Relaxed structures from a DFT study of C on O's site next to interstitial H in HfO2 (Pca21)

They can include metastable forms and reference structures, such as a clean host or a free molecule. Learned potentials proposed many of the starting structures, and made any amorphous part.

A periodic cell (CHHf48O95, charge -3), relaxed in DD-r2SCAN (21.2% exact exchange):
145
Lattice="-5.2256 -10.0338 5.043 -5.2256 5.0169 -10.086 5.2256 -5.0169 -10.086" pbc="T T T"
Hf -0.185 -1.175 -17.702
O -1.401 -4.842 -16.387
O -1.394 0.193 -16.346
O -3.31 -2.883 -15.774
O -0.681 -2.156 -15.792
Hf -2.449 -6.21 -15.127
Hf 0.188 -3.838 -15.117
Hf -2.429 -1.176 -15.121
O -3.832 -5.225 -13.864
O -1.224 -4.818 -13.871
O -3.81 -0.219 -13.854
O -1.214 0.196 -13.848
O -1.913 -7.182 -13.322
O -4.546 -2.886 -13.289
O 0.669 -2.848 -13.336
O -1.935 -2.152 -13.288
O -4.523 -7.87 -13.244
Hf -2.79 -8.857 -12.587
Hf -5.402 -6.206 -12.601
Hf -0.159 -6.174 -12.612
Hf -2.79 -3.857 -12.613
Hf 2.492 -3.922 -12.558
Hf -0.167 -1.187 -12.601
Hf -2.812 1.181 -12.604
O -4.006 -10.246 -11.351
O 1.131 -5.162 -11.377
O -1.404 -9.842 -11.333
O -4.015 -5.221 -11.339
C 3.898 -4.877 -11.339
O -1.434 -4.824 -11.343
O -4.057 -0.138 -11.334
O -1.419 0.204 -11.345
O -3.31 -7.891 -10.758
O -5.914 -7.172 -10.76
O -0.725 -7.175 -10.794
O -3.326 -2.849 -10.805
O 1.877 -2.808 -10.798
O -5.929 -2.208 -10.762
O -0.714 -2.151 -10.793
O -3.346 2.18 -10.732
Hf -2.442 -11.219 -10.066
Hf -5.063 -8.891 -10.088
Hf 0.155 -8.855 -10.064
Hf -2.445 -6.19 -10.081
Hf -5.059 -3.864 -10.079
Hf 0.175 -3.855 -10.098
Hf -2.465 -1.155 -10.101
Hf 2.952 -6.188 -10.028
Hf -5.085 1.265 -10.042
H -5.551 3.473 -9.557
O -1.222 0.196 -8.86
O -3.829 -10.221 -8.827
O -1.228 -9.848 -8.806
O -3.824 -5.215 -8.811
O 1.397 -5.22 -8.846
O -6.436 -4.829 -8.816
O -1.218 -4.822 -8.825
O -3.84 -0.214 -8.836
O -6.468 0.221 -8.824
O 3.973 -4.688 -8.695
O -4.53 -7.875 -8.258
O -1.916 -7.168 -8.265
O -4.531 -2.865 -8.272
O 0.702 -2.861 -8.29
O -1.924 -2.154 -8.3
O -1.909 -12.193 -8.244
O 0.66 -7.901 -8.214
O -7.129 -7.161 -8.243
O -7.128 -2.158 -8.243
O 3.243 -7.15 -8.09
O -4.536 2.061 -8.139
Hf -2.784 -8.859 -7.559
Hf -5.381 -6.178 -7.553
Hf -0.157 -6.175 -7.561
Hf -8.005 -3.868 -7.554
Hf 2.435 -3.855 -7.558
Hf -2.776 -3.844 -7.563
Hf -5.392 -1.158 -7.568
Hf -0.162 -1.171 -7.606
Hf -2.768 1.174 -7.578
Hf -0.182 -11.23 -7.538
Hf 2.42 -8.88 -7.526
O -1.364 0.201 -6.371
O -4.023 -10.202 -6.315
O 1.208 -10.226 -6.287
O -1.408 -9.828 -6.294
O -9.113 -5.291 -6.34
O -3.991 -5.215 -6.283
O 1.215 -5.205 -6.297
O -6.563 -4.786 -6.293
O -1.4 -4.823 -6.296
O -4.002 -0.19 -6.325
O -5.927 -7.168 -5.752
O -8.546 -2.866 -5.78
O -3.322 -2.845 -5.806
O -0.687 -2.171 -5.845
O -0.667 -12.141 -5.677
O -3.306 -7.857 -5.743
O -0.687 -7.167 -5.741
O 1.93 -2.86 -5.748
O -5.901 -2.146 -5.72
O -3.265 2.128 -5.722
Hf 0.136 -13.97 -5.081
Hf -5.056 -8.855 -5.052
Hf -2.441 -1.144 -5.118
Hf -2.433 -11.218 -5.036
Hf 0.156 -8.864 -5.028
Hf -2.433 -6.162 -5.006
Hf -7.641 -6.147 -5.044
Hf -5.002 -3.832 -5
Hf 0.171 -3.821 -5.018
O -1.232 0.198 -3.902
O -3.837 -10.211 -3.806
O -1.218 -9.833 -3.771
O -9.012 -5.176 -3.777
O -6.41 -4.818 -3.771
O -1.159 -4.843 -3.756
O -3.829 -0.223 -3.805
O -3.775 -5.175 -3.744
O -1.89 -2.2 -3.475
O 0.771 -2.845 -3.301
O -1.955 -12.142 -3.181
O -4.528 -7.864 -3.236
O -7.136 -7.161 -3.217
O -1.903 -7.204 -3.241
O -4.49 -2.848 -3.181
Hf -0.244 -1.109 -2.556
Hf -2.774 -8.88 -2.534
Hf -5.36 -6.153 -2.505
Hf -0.175 -6.201 -2.487
Hf -2.652 -3.711 -2.379
O -4.004 -10.24 -1.289
O -1.474 -5.011 -1.255
O -1.408 -9.849 -1.248
O -4.036 -5.184 -1.223
O -0.972 -2.61 -1.222
O -3.311 -7.879 -0.747
O -5.909 -7.163 -0.703
O -3.369 -2.823 -0.63
Hf -2.449 -11.215 0.013
Hf -5.049 -8.868 -0.03
Hf -2.483 -6.217 0.033
O -3.822 -10.186 1.221
O -3.848 -5.217 1.286
O -4.503 -7.856 1.775

A periodic cell (CHHf48O95, charge +1), relaxed in r2SCAN:
145
Lattice="-5.2462 -10.0603 5.0588 -5.2462 5.0301 -10.1176 5.2462 -5.0301 -10.1176" pbc="T T T"
Hf -0.179 -1.178 -17.698
O -1.409 -4.821 -16.438
O -1.422 0.188 -16.428
O -0.731 -2.177 -15.884
Hf -2.445 -6.216 -15.183
Hf 0.157 -3.862 -15.171
Hf -2.462 -1.176 -15.162
O -3.856 -5.24 -13.918
O -1.24 -4.828 -13.916
O -3.834 -0.187 -13.902
O -1.216 0.198 -13.897
O -4.551 -7.909 -13.35
O -1.925 -7.194 -13.362
O -4.562 -2.864 -13.387
O 0.684 -2.875 -13.339
O -1.923 -2.157 -13.342
Hf -2.797 -8.89 -12.651
Hf -2.804 -3.851 -12.655
Hf 2.455 -3.857 -12.654
Hf -5.424 -6.223 -12.635
Hf -0.175 -6.173 -12.647
Hf -0.156 -1.159 -12.637
Hf -2.789 1.176 -12.641
O -4.04 -10.257 -11.39
O -1.415 -9.875 -11.391
O -4.032 -5.225 -11.388
O 1.226 -5.212 -11.376
O -1.404 -4.807 -11.386
O 3.849 -4.826 -11.381
O -4.029 -0.186 -11.369
O -1.424 0.185 -11.364
O -0.695 -7.182 -10.855
O -3.32 -7.907 -10.83
O -5.941 -7.201 -10.824
O -3.323 -2.87 -10.837
O 1.911 -2.833 -10.846
O -5.926 -2.154 -10.787
O -0.683 -2.131 -10.8
O -3.292 2.162 -10.811
Hf -2.455 -11.256 -10.136
Hf -5.076 -8.901 -10.114
Hf 0.157 -8.873 -10.112
Hf -2.454 -6.199 -10.146
Hf 2.807 -6.18 -10.112
Hf -5.08 -3.864 -10.11
Hf 0.168 -3.842 -10.128
Hf -2.478 -1.187 -10.117
Hf -5.074 1.179 -10.111
O -3.867 -10.324 -8.875
O -1.196 -9.908 -8.892
O -1.22 -4.821 -8.864
O -3.827 -5.227 -8.842
O 1.388 -5.232 -8.849
O -6.45 -4.844 -8.847
O 4.025 -4.836 -8.846
O -3.843 -0.195 -8.845
O -6.466 0.205 -8.846
O -1.233 0.179 -8.841
O -1.869 -7.205 -8.402
O -1.912 -12.244 -8.32
O -4.493 -7.904 -8.305
O 0.681 -7.899 -8.276
O -7.136 -7.199 -8.285
O 3.312 -7.189 -8.293
O -4.538 -2.863 -8.29
O 0.696 -2.882 -8.284
O -7.17 -2.165 -8.289
O -1.925 -2.161 -8.287
O -4.553 2.162 -8.286
Hf -2.714 -8.92 -7.715
Hf -0.147 -11.27 -7.602
Hf 2.449 -8.886 -7.592
Hf -5.381 -6.221 -7.588
Hf -0.186 -6.173 -7.642
Hf -8.022 -3.875 -7.586
Hf 2.454 -3.864 -7.584
Hf -2.799 -3.841 -7.588
Hf -5.422 -1.16 -7.599
Hf -0.159 -1.192 -7.567
Hf -2.811 1.171 -7.574
O -1.345 -9.987 -6.387
O 1.254 -10.296 -6.323
O -4.021 -10.114 -6.323
O 1.186 -5.266 -6.308
O -9.258 -5.24 -6.325
O -4.031 -5.196 -6.289
O -6.634 -4.857 -6.317
O -1.366 -4.823 -6.329
O -4.034 -0.205 -6.317
O -1.409 0.19 -6.326
O -0.685 -12.26 -5.756
O 1.824 -7.872 -5.773
C -2.538 -7.849 -5.788
O -1.042 -7.394 -5.782
O -5.834 -7.219 -5.763
O -8.548 -2.891 -5.759
O 1.937 -2.872 -5.769
O -5.94 -2.148 -5.774
O -3.341 2.157 -5.774
O -3.302 -2.884 -5.737
O -0.687 -2.154 -5.747
Hf 0.185 -13.937 -5.059
Hf -2.438 -11.241 -5.068
Hf 0.201 -8.986 -5.058
Hf -7.68 -6.204 -5.054
Hf -2.455 -1.165 -5.051
Hf -5.165 -8.958 -4.997
H -2.561 -8.598 -4.998
Hf -5.105 -3.818 -5.036
Hf 0.204 -3.839 -5.05
Hf -2.503 -5.914 -4.947
O -3.853 -10.265 -3.793
O -1.22 -9.871 -3.787
O -9.075 -5.247 -3.798
O -6.466 -4.84 -3.789
O -3.842 -0.181 -3.797
O -1.214 0.193 -3.797
O -3.887 -5.135 -3.712
O -1.18 -4.767 -3.748
O -4.517 -7.87 -3.299
O -1.931 -12.234 -3.241
O -7.148 -7.218 -3.249
O -4.547 -2.818 -3.228
O 0.724 -2.848 -3.232
O -1.927 -2.136 -3.212
O -1.948 -7.096 -3.119
Hf -2.786 -8.853 -2.52
Hf -5.42 -6.199 -2.512
Hf -0.17 -6.207 -2.503
Hf -2.795 -3.79 -2.454
Hf -0.159 -1.161 -2.529
O -4.02 -10.25 -1.268
O -1.403 -9.86 -1.259
O -4.041 -5.211 -1.232
O -1.404 -4.818 -1.238
O -3.327 -7.893 -0.708
O -5.946 -7.215 -0.726
O -3.325 -2.849 -0.67
O -0.695 -2.158 -0.705
Hf -2.439 -11.229 0.007
Hf -5.071 -8.903 0.002
Hf -2.453 -6.198 0.003
O -3.827 -10.269 1.261
O -3.834 -5.221 1.276
O -4.532 -7.936 1.822

A periodic cell (CHHf48O95, charge -1), relaxed in r2SCAN:
145
Lattice="-5.2462 -10.0603 5.0588 -5.2462 5.0301 -10.1176 5.2462 -5.0301 -10.1176" pbc="T T T"
Hf -0.173 -1.19 -17.681
C -1.39 -4.752 -16.399
O -1.408 0.214 -16.44
H -1.97 -4.041 -15.802
O -0.653 -2.092 -15.799
Hf -2.443 -6.229 -15.155
Hf 0.229 -3.889 -15.169
Hf -2.444 -1.167 -15.178
O -3.829 -5.21 -13.911
O -3.844 -0.19 -13.917
O -1.224 0.213 -13.901
O -1.189 -4.831 -13.811
O -4.538 -7.882 -13.363
O -4.54 -2.866 -13.356
O -1.905 -7.21 -13.326
O 0.711 -2.865 -13.294
O -1.939 -2.155 -13.34
Hf -2.792 1.17 -12.652
Hf -2.796 -8.89 -12.642
Hf -5.407 -6.187 -12.643
Hf -0.166 -6.207 -12.619
Hf -2.78 -3.865 -12.63
Hf 2.455 -3.855 -12.629
Hf -0.18 -1.178 -12.647
O -4.022 -10.247 -11.383
O -1.406 -9.867 -11.383
O -4.031 -5.215 -11.37
O 1.221 -5.227 -11.366
O 3.844 -4.837 -11.373
O -4.028 -0.201 -11.388
O -1.412 0.196 -11.375
O -1.41 -4.834 -11.334
O -5.943 -2.166 -10.856
O -3.323 -7.895 -10.819
O -5.936 -7.189 -10.824
O -0.706 -7.194 -10.808
O -3.316 -2.864 -10.807
O 1.933 -2.876 -10.797
O -0.7 -2.158 -10.809
O -3.319 2.162 -10.833
Hf -2.454 -11.231 -10.117
Hf -5.081 -8.891 -10.117
Hf 0.158 -8.895 -10.13
Hf -2.461 -6.2 -10.096
Hf 2.798 -6.205 -10.108
Hf 0.165 -3.857 -10.106
Hf -5.073 -3.829 -10.087
Hf -2.462 -1.167 -10.107
Hf -5.073 1.168 -10.129
O -3.848 -10.258 -8.854
O -1.232 -9.861 -8.854
O -6.459 -4.843 -8.852
O -3.856 -0.176 -8.856
O -6.501 0.194 -8.928
O -1.22 0.196 -8.851
O -3.844 -5.219 -8.842
O 1.41 -5.221 -8.848
O -1.215 -4.831 -8.833
O 4.036 -4.836 -8.843
O -1.931 -12.226 -8.3
O -4.555 -7.898 -8.296
O 0.658 -7.891 -8.33
O -7.174 -7.193 -8.295
O -1.945 -7.185 -8.278
O 3.322 -7.185 -8.292
O 0.699 -2.862 -8.288
O -4.546 -2.848 -8.277
O -7.163 -2.185 -8.349
O -1.922 -2.15 -8.281
O -4.54 2.173 -8.31
Hf 2.441 -8.922 -7.682
Hf -0.175 -11.232 -7.588
Hf -2.801 -8.891 -7.587
Hf -5.422 -6.203 -7.587
Hf -0.169 -6.202 -7.584
Hf 2.455 -3.853 -7.588
Hf -8.034 -3.848 -7.592
Hf -2.81 -3.836 -7.579
Hf -0.162 -1.164 -7.588
Hf -2.788 1.16 -7.594
Hf -5.481 -1.096 -7.524
O -4.038 -10.261 -6.323
O 1.163 -10.23 -6.334
O -1.429 -9.868 -6.323
O -9.278 -5.233 -6.319
O -4.033 -5.234 -6.322
O 1.211 -5.203 -6.329
O -6.662 -4.855 -6.325
O -1.409 -4.829 -6.322
O -3.935 -0.247 -6.317
O -1.37 0.214 -6.322
O -0.706 -12.231 -5.767
O -3.33 -7.901 -5.764
O 1.875 -7.829 -5.799
O -5.946 -7.199 -5.764
O -0.717 -7.192 -5.773
O -8.58 -2.869 -5.791
O 1.931 -2.863 -5.761
O -5.961 -2.233 -5.78
O -0.687 -2.156 -5.768
O -3.307 2.166 -5.787
O -3.3 -2.894 -5.728
Hf 0.172 -13.922 -5.057
Hf -2.451 -11.234 -5.055
Hf -5.079 -8.891 -5.063
Hf 0.173 -8.877 -5.068
Hf -7.705 -6.205 -5.057
Hf -2.456 -6.198 -5.07
Hf -5.073 -3.873 -5.053
Hf 0.169 -3.858 -5.065
Hf -2.432 -1.174 -5.06
O -3.84 -10.256 -3.795
O -1.213 -9.864 -3.796
O -9.085 -5.222 -3.79
O -3.84 -5.242 -3.792
O -6.463 -4.844 -3.792
O -1.22 -4.836 -3.81
O -3.82 -0.199 -3.781
O -1.21 0.192 -3.79
O -1.919 -12.215 -3.227
O -4.55 -7.906 -3.236
O -7.167 -7.199 -3.237
O -1.925 -7.196 -3.247
O -4.547 -2.873 -3.231
O 0.697 -2.867 -3.237
O -1.918 -2.165 -3.225
Hf -2.786 -8.892 -2.535
Hf -5.415 -6.211 -2.531
Hf -0.166 -6.202 -2.549
Hf -2.794 -3.86 -2.54
Hf -0.166 -1.173 -2.526
O -4.014 -10.263 -1.265
O -1.402 -9.86 -1.264
O -4.025 -5.224 -1.281
O -1.399 -4.837 -1.3
O -3.325 -7.905 -0.724
O -5.936 -7.184 -0.697
O -3.317 -2.875 -0.699
O -0.697 -2.164 -0.707
Hf -2.446 -11.228 -0.003
Hf -5.07 -8.89 0
Hf -2.446 -6.21 -0.033
O -3.871 -5.265 1.231
O -3.833 -10.253 1.264
O -4.555 -7.904 1.826

A periodic cell (CHHf48O95, charge -3), relaxed in r2SCAN:
145
Lattice="-5.2462 -10.0603 5.0588 -5.2462 5.0301 -10.1176 5.2462 -5.0301 -10.1176" pbc="T T T"
Hf -0.187 -1.176 -17.759
O -1.411 -4.853 -16.436
O -1.404 0.196 -16.396
O -3.322 -2.889 -15.823
O -0.682 -2.163 -15.84
Hf -2.458 -6.227 -15.176
Hf 0.189 -3.848 -15.165
Hf -2.437 -1.18 -15.171
O -3.842 -5.241 -13.905
O -1.225 -4.829 -13.912
O -3.819 -0.223 -13.895
O -1.214 0.198 -13.889
O -1.922 -7.202 -13.364
O 0.672 -2.854 -13.377
O -4.542 -7.89 -13.285
O -4.565 -2.893 -13.33
O -1.944 -2.159 -13.329
Hf -0.16 -6.189 -12.655
Hf -2.802 -3.867 -12.655
Hf -2.803 -8.879 -12.628
Hf -5.423 -6.223 -12.641
Hf 2.502 -3.934 -12.597
Hf -0.168 -1.19 -12.643
Hf -2.825 1.185 -12.646
O -4.027 -10.275 -11.385
O -1.415 -9.866 -11.366
O -4.035 -5.236 -11.372
O 1.132 -5.175 -11.412
C 3.912 -4.89 -11.373
O -1.444 -4.835 -11.377
O -4.079 -0.139 -11.367
O -1.43 0.207 -11.379
O -3.321 -7.91 -10.791
O -5.935 -7.191 -10.792
O -0.725 -7.194 -10.827
O -3.337 -2.855 -10.838
O 1.889 -2.818 -10.829
O -5.95 -2.213 -10.793
O -0.714 -2.157 -10.827
O -3.357 2.187 -10.765
Hf -2.451 -11.249 -10.099
Hf -5.083 -8.915 -10.122
Hf 0.156 -8.877 -10.097
Hf -2.454 -6.207 -10.114
Hf 2.97 -6.209 -10.058
Hf -5.078 -3.873 -10.113
Hf 0.175 -3.865 -10.132
Hf -2.473 -1.158 -10.135
Hf -5.102 1.27 -10.075
H -5.58 3.483 -9.584
O -3.839 -10.249 -8.854
O 1.407 -5.237 -8.874
O -1.218 -4.833 -8.851
O -3.85 -0.217 -8.86
O -6.489 0.224 -8.851
O -1.222 0.198 -8.886
O -1.228 -9.872 -8.831
O -3.835 -5.23 -8.836
O -6.457 -4.84 -8.842
O 3.992 -4.695 -8.721
O -1.919 -12.227 -8.269
O -4.549 -7.895 -8.283
O -7.16 -7.18 -8.268
O -1.924 -7.189 -8.291
O -4.551 -2.873 -8.296
O 0.703 -2.868 -8.315
O -7.158 -2.164 -8.268
O -1.932 -2.161 -8.325
O 0.663 -7.92 -8.241
O -4.553 2.07 -8.167
O 3.256 -7.169 -8.11
Hf -0.185 -11.261 -7.564
Hf -2.795 -8.883 -7.584
Hf 2.429 -8.905 -7.551
Hf -5.402 -6.194 -7.579
Hf -0.157 -6.191 -7.587
Hf -8.037 -3.878 -7.581
Hf -2.787 -3.854 -7.589
Hf 2.442 -3.865 -7.585
Hf -5.414 -1.161 -7.595
Hf -0.163 -1.174 -7.632
Hf -2.779 1.178 -7.604
O -9.153 -5.308 -6.359
O -1.373 0.204 -6.389
O 1.208 -10.254 -6.305
O -4.043 -10.231 -6.333
O -1.418 -9.852 -6.311
O -4.012 -5.231 -6.3
O 1.216 -5.22 -6.315
O -6.593 -4.796 -6.311
O -1.411 -4.834 -6.314
O -4.023 -0.192 -6.343
O -0.688 -2.176 -5.862
O -3.317 -7.877 -5.76
O -5.949 -7.188 -5.77
O -0.688 -7.187 -5.759
O -8.579 -2.872 -5.799
O -3.333 -2.852 -5.823
O 1.94 -2.867 -5.766
O -0.67 -12.177 -5.697
O -5.923 -2.152 -5.737
O -3.277 2.135 -5.741
Hf 0.138 -14.01 -5.101
Hf -2.44 -11.248 -5.053
Hf -5.076 -8.879 -5.071
Hf -7.669 -6.163 -5.062
Hf -2.451 -1.146 -5.138
Hf 0.156 -8.886 -5.046
Hf -2.442 -6.178 -5.023
Hf -5.022 -3.842 -5.018
Hf 0.173 -3.83 -5.036
O -1.234 0.201 -3.913
O -3.848 -10.24 -3.817
O -1.218 -9.858 -3.781
O -9.045 -5.192 -3.789
O -3.783 -5.188 -3.751
O -1.158 -4.854 -3.768
O -6.431 -4.83 -3.781
O -3.839 -0.225 -3.814
O -1.902 -2.204 -3.484
O -1.912 -7.223 -3.25
O 0.771 -2.852 -3.311
O -1.964 -12.174 -3.19
O -4.547 -7.884 -3.246
O -7.165 -7.181 -3.227
O -4.512 -2.855 -3.191
Hf -0.246 -1.109 -2.567
Hf -2.785 -8.904 -2.545
Hf -5.382 -6.17 -2.515
Hf -0.176 -6.216 -2.497
Hf -2.667 -3.721 -2.39
O -4.024 -10.269 -1.292
O -1.488 -5.025 -1.261
O -1.418 -9.873 -1.249
O -4.059 -5.2 -1.224
O -0.969 -2.617 -1.227
O -3.322 -7.9 -0.75
O -5.931 -7.183 -0.705
O -3.378 -2.831 -0.633
Hf -2.458 -11.245 0.01
Hf -5.068 -8.892 -0.034
Hf -2.494 -6.235 0.031
O -3.834 -10.214 1.226
O -3.859 -5.233 1.292
O -4.524 -7.877 1.781
